Relaxed structures from a DFT study of Be on Ga's site in GaAlAs2 (P-4m2)

They can include metastable forms and reference structures, such as a clean host or a free molecule. Learned potentials proposed many of the starting structures, and made any amorphous part.

A periodic cell (Al12As24BeGa11, charge -1), relaxed in r2SCAN:
48
Lattice="-4.0142 -8.0284 -5.6691 4.0142 -8.0284 5.6691 -8.0284 4.0142 5.6691" pbc="T T T"
Be -4.014 -8.024 -5.66
Al -2.06 -10.037 -2.878
Al -5.976 -6.022 -2.878
Al -2.057 -6.023 -2.875
As -1.998 -12.036 -1.438
As -6.023 -8.027 -1.443
As -2.015 -8.031 -1.443
As -6.04 -4.025 -1.438
As -2.006 -4.019 -1.441
Ga 0.003 -12.096 0.025
Ga -4.02 -8.039 -0.004
Ga -0.011 -8.028 -0.003
Ga -8.088 -4.021 -0.04
Ga -4.02 -4.004 -0.017
Ga -0.004 -3.967 0.022
As -0.003 -14.184 1.321
As -0.002 -1.874 1.312
As -4.026 -10.045 1.433
As 0.018 -10.046 1.424
As -8.04 -6.017 1.417
As -4.013 -6.02 1.414
As 0.017 -6.014 1.426
As -8.037 -2.019 1.415
As -4.006 -2.002 1.419
Al -2 -10.037 2.83
Al -6.026 -6.026 2.829
Al -1.999 -6.024 2.831
Al -6.023 -2.002 2.825
Al -1.956 -2 2.791
Al -6.03 -10.086 2.875
Al 2.016 -9.987 2.877
Al 2.016 -6.067 2.879
As -6.021 -8.036 4.239
As -1.983 -8.03 4.248
As -6.021 -4.014 4.239
As -1.999 -4.003 4.229
As -6.031 0.007 4.236
As -6.171 -12.046 4.341
As 2.152 -8.026 4.345
Ga 0.064 -8.022 5.647
Ga -4.007 -8.028 5.669
Ga -4.006 -4.012 5.672
Ga 0.012 -4.022 5.665
Ga -4.016 0.001 5.661
As -4.011 -6.022 7.1
As -0.005 -6.022 7.102
As -4.015 -2.003 7.098
Al -2.008 -5.972 8.539

A periodic cell (Al24As48BeGa23, charge -1), relaxed in r2SCAN:
96
Lattice="8.0284 0 -11.3381 4.0142 12.0426 -5.6691 8.0284 4.0142 11.3381" pbc="T T T"
Al 10.08 10.046 -14.209
As 10.034 8.041 -12.771
As 10.034 12.045 -12.771
As 14.047 12.045 -12.764
Ga 8.03 3.951 -11.302
Ga 8.029 8.028 -11.333
Ga 12.038 8.028 -11.347
Ga 8.037 12.04 -11.336
Ga 12.037 12.045 -11.346
As 8.028 1.877 -9.995
As 8.029 6.005 -9.921
As 12.039 6.019 -9.918
As 8.016 10.037 -9.902
As 12.042 10.035 -9.917
As 16.068 14.056 -9.902
Al 6.065 2.002 -8.54
Al 9.99 1.996 -8.54
Al 6.026 6.027 -8.499
Al 10.03 6.02 -8.502
Al 10.033 10.04 -8.503
Al 14.048 10.038 -8.5
Al 6.012 10.081 -8.465
As 6.02 4.006 -7.101
As 10.026 4.001 -7.105
As 6.01 8.037 -7.092
As 10.033 8.03 -7.088
As 14.05 8.028 -7.086
As 10.009 12.045 -7.084
As 14.049 12.047 -7.087
As 5.887 12.044 -7.01
Ga 4.016 4.017 -5.664
Ga 8.023 4.015 -5.675
Ga 12.029 4.011 -5.672
Ga 8.016 8.039 -5.67
Ga 12.041 8.017 -5.661
Ga 7.958 12.046 -5.701
Ga 12.028 12.043 -5.675
Ga 16.065 12.049 -5.664
Ga 4.016 8.091 -5.634
As 4.014 6.038 -4.251
As 4.014 10.167 -4.327
As 4.002 2.005 -4.237
As 8.028 2.009 -4.246
As 8.025 6.024 -4.248
As 12.054 6.01 -4.233
As 8.021 10.046 -4.248
As 12.039 10.034 -4.246
As 16.056 10.035 -4.243
As 12.042 14.049 -4.246
As 16.065 14.059 -4.247
Al 5.978 10.05 -2.872
Al 1.999 1.965 -2.797
Al 6.017 2.005 -2.835
Al 10.038 2.015 -2.833
Al 2.011 6.018 -2.828
Al 6.017 6.023 -2.833
Al 10.035 6.017 -2.835
Al 14.059 5.977 -2.794
Al 10.026 10.037 -2.836
Al 14.048 10.028 -2.827
Al 14.058 14.051 -2.837
As 1.997 4.008 -1.421
As 6.023 4.013 -1.418
As 10.061 4.017 -1.412
As 6.014 8.044 -1.437
As 10.036 8.028 -1.421
As 14.058 8.021 -1.419
As 10.033 12.046 -1.419
As 14.049 12.043 -1.421
As 14.184 4.015 -1.339
Be 0.001 0 0.004
Ga 4.003 4.004 -0.001
Ga 8.04 4.014 -0.003
Ga 12.113 4.017 -0.028
Ga 8.02 8.031 -0.009
Ga 12.05 8.023 0.003
Ga 12.041 12.049 0.008
Ga 8.021 12.053 0.002
As 4.006 1.999 1.423
As 8.029 6.023 1.421
As 12.05 6.015 1.422
As 8.027 10.038 1.422
As 12.043 10.036 1.425
As 12.041 14.052 1.433
Al 6.013 2.009 2.832
Al 6.018 6.022 2.834
Al 10.044 6.023 2.832
Al 10.035 10.047 2.841
Al 10.045 14.096 2.874
As 6.018 4.016 4.249
As 10.037 4.016 4.249
As 10.037 8.032 4.248
As 10.044 12.053 4.251
Ga 8.029 4.015 5.677
Ga 8.032 8.021 5.678
As 8.028 6.019 7.103

A periodic cell (Al12As24BeGa11, charge -1), relaxed in HSE06:
48
Lattice="-4.0142 -8.0284 -5.6691 4.0142 -8.0284 5.6691 -8.0284 4.0142 5.6691" pbc="T T T"
Be -4.014 -8.024 -5.66
Al -2.06 -10.037 -2.878
Al -5.976 -6.022 -2.878
Al -2.057 -6.023 -2.875
As -1.998 -12.036 -1.438
As -6.023 -8.027 -1.443
As -2.015 -8.031 -1.443
As -6.04 -4.025 -1.438
As -2.006 -4.019 -1.441
Ga 0.003 -12.096 0.025
Ga -4.02 -8.039 -0.004
Ga -0.011 -8.028 -0.003
Ga -8.088 -4.021 -0.04
Ga -4.02 -4.004 -0.017
Ga -0.004 -3.967 0.022
As -0.003 -14.184 1.321
As -0.002 -1.874 1.312
As -4.026 -10.045 1.433
As 0.018 -10.046 1.424
As -8.04 -6.017 1.417
As -4.013 -6.02 1.414
As 0.017 -6.014 1.426
As -8.037 -2.019 1.415
As -4.006 -2.002 1.419
Al -2 -10.037 2.83
Al -6.026 -6.026 2.829
Al -1.999 -6.024 2.831
Al -6.023 -2.002 2.825
Al -1.956 -2 2.791
Al -6.03 -10.086 2.875
Al 2.016 -9.987 2.877
Al 2.016 -6.067 2.879
As -6.021 -8.036 4.239
As -1.983 -8.03 4.248
As -6.021 -4.014 4.239
As -1.999 -4.003 4.229
As -6.031 0.007 4.236
As -6.171 -12.046 4.341
As 2.152 -8.026 4.345
Ga 0.064 -8.022 5.647
Ga -4.007 -8.028 5.669
Ga -4.006 -4.012 5.672
Ga 0.012 -4.022 5.665
Ga -4.016 0.001 5.661
As -4.011 -6.022 7.1
As -0.005 -6.022 7.102
As -4.015 -2.003 7.098
Al -2.008 -5.972 8.539

A periodic cell (Al12As24BeGa11, net moment 1 μB), relaxed in HSE06:
48
Lattice="-4.0142 -8.0284 -5.6691 4.0142 -8.0284 5.6691 -8.0284 4.0142 5.6691" pbc="T T T"
Al -2.05 -10.026 -2.881
Al -5.977 -6.022 -2.882
Al -2.053 -6.023 -2.88
As -2.004 -12.032 -1.431
As -6.027 -8.022 -1.431
As -2.013 -8.027 -1.428
As -6.038 -4.022 -1.432
As -2.013 -4.013 -1.434
Ga 0.003 -12.086 0.011
Ga -4.004 -12.045 -0.007
Ga -4.022 -8.029 -0.009
Ga -0.005 -8.024 -0.008
Ga -8.085 -4.013 -0.046
Ga -4.022 -4.003 -0.017
Ga -0.006 -3.96 0.01
As -0.002 -14.176 1.328
As -0.001 -1.871 1.328
As -4.023 -10.038 1.435
As 0.014 -10.041 1.433
As -8.035 -6.011 1.421
As -4.015 -6.016 1.424
As 0.015 -6.007 1.429
As -8.034 -2.011 1.423
As -4.011 -1.997 1.423
Al -2.002 -10.033 2.827
Al -6.027 -6.021 2.826
Al -1.999 -6.017 2.825
Al -6.022 -1.996 2.823
Al -1.963 -1.99 2.788
Al -6.026 -10.078 2.865
Al 2.018 -9.983 2.864
Al 2.017 -6.059 2.865
As -6.016 -8.031 4.249
As -6.021 -4.009 4.245
As -1.995 -3.998 4.231
As -6.029 0.013 4.247
As -6.164 -12.04 4.343
As -1.982 -8.023 4.252
As 2.145 -8.02 4.347
Ga 0.061 -8.016 5.643
Ga -4.001 -8.024 5.664
Ga -4.003 -4.003 5.658
Ga -4.016 0.004 5.66
As -4.01 -6.011 7.098
As -0.004 -6.015 7.109
As -4.011 -2.004 7.103
Al -2.011 -5.97 8.53
Be -4.012 -4.013 11.325

A periodic cell (Al12As24BeGa11, charge -1), relaxed in DD-RSH-CAM:
48
Lattice="-4.0142 -8.0284 -5.6691 4.0142 -8.0284 5.6691 -8.0284 4.0142 5.6691" pbc="T T T"
Be -4.014 -8.026 -5.656
Al -2.058 -10.037 -2.878
Al -5.974 -6.022 -2.878
Al -2.059 -6.023 -2.875
As -6.025 -8.028 -1.451
As -2.001 -12.037 -1.447
As -2.013 -8.032 -1.45
As -6.038 -4.026 -1.445
As -2.008 -4.02 -1.449
Ga -4.002 -12.053 0
Ga 0.003 -12.092 0.023
Ga -4.021 -8.036 -0.007
Ga -0.01 -8.03 0.001
Ga -8.089 -4.017 -0.043
Ga -4.019 -4.007 -0.013
Ga -0.005 -3.964 0.019
As -0.003 -14.181 1.325
As -0.002 -1.876 1.322
As -4.026 -10.042 1.437
As 0.018 -10.047 1.434
As -8.04 -6.014 1.421
As -4.013 -6.022 1.424
As 0.018 -6.011 1.43
As -8.037 -2.021 1.425
As -4.006 -1.999 1.423
Al -2.001 -10.038 2.83
Al -6.028 -6.027 2.828
Al -1.997 -6.023 2.831
Al -6.021 -2.002 2.825
Al -1.958 -2.001 2.791
Al -6.028 -10.086 2.874
Al 2.018 -9.987 2.876
Al 2.014 -6.068 2.879
As -6.018 -8.036 4.232
As -1.986 -8.03 4.24
As -6.023 -4.014 4.231
As -1.997 -4.004 4.222
As -6.028 0.006 4.229
As -6.173 -12.046 4.333
As 2.154 -8.027 4.338
Ga 0.063 -8.019 5.644
Ga -4.006 -8.03 5.673
Ga -4.006 -4.009 5.67
Ga -4.016 -0.002 5.665
As -4.011 -6.019 7.104
As -0.005 -6.024 7.112
As -4.014 -2.006 7.108
Al -2.01 -5.973 8.539

A periodic cell (Al12As24BeGa11, net moment 1 μB), relaxed in DD-RSH-CAM:
48
Lattice="-4.0142 -8.0284 -5.6691 4.0142 -8.0284 5.6691 -8.0284 4.0142 5.6691" pbc="T T T"
Al -2.057 -10.029 -2.882
Al -5.976 -6.02 -2.882
Al -2.058 -6.02 -2.884
As -2 -12.035 -1.44
As -6.029 -8.022 -1.441
As -2.014 -8.026 -1.441
As -6.039 -4.02 -1.439
As -2.01 -4.014 -1.441
Ga 0.005 -12.086 0.01
Ga -4 -12.047 -0.008
Ga -4.022 -8.03 -0.011
Ga -0.008 -8.025 -0.009
Ga -8.087 -4.014 -0.048
Ga -4.021 -4.002 -0.017
Ga -0.005 -3.96 0.012
As -0.004 -14.177 1.329
As -0.002 -1.863 1.326
As -4.026 -10.037 1.441
As 0.018 -10.042 1.438
As -8.04 -6.007 1.431
As -4.013 -6.016 1.43
As 0.015 -6.007 1.435
As -8.036 -2.015 1.431
As -4.007 -1.992 1.429
Al -2.002 -10.034 2.822
Al -6.026 -6.02 2.825
Al -1.997 -6.018 2.826
Al -6.02 -1.996 2.821
Al -1.959 -1.992 2.787
Al -6.027 -10.083 2.866
Al 2.019 -9.981 2.867
Al 2.013 -6.066 2.87
As -6.015 -8.033 4.238
As -1.984 -8.026 4.244
As -6.02 -4.008 4.239
As -1.994 -3.998 4.227
As -6.028 0.013 4.239
As -6.173 -12.04 4.343
As 2.156 -8.022 4.351
Ga 0.062 -8.013 5.64
Ga -4.002 -8.027 5.665
Ga -4.002 -4.001 5.661
Ga -4.017 0.006 5.663
As -4.009 -6.012 7.106
As -0.006 -6.016 7.118
As -4.015 -2 7.114
Al -2.01 -5.967 8.532
Be -4.01 -4.012 11.331
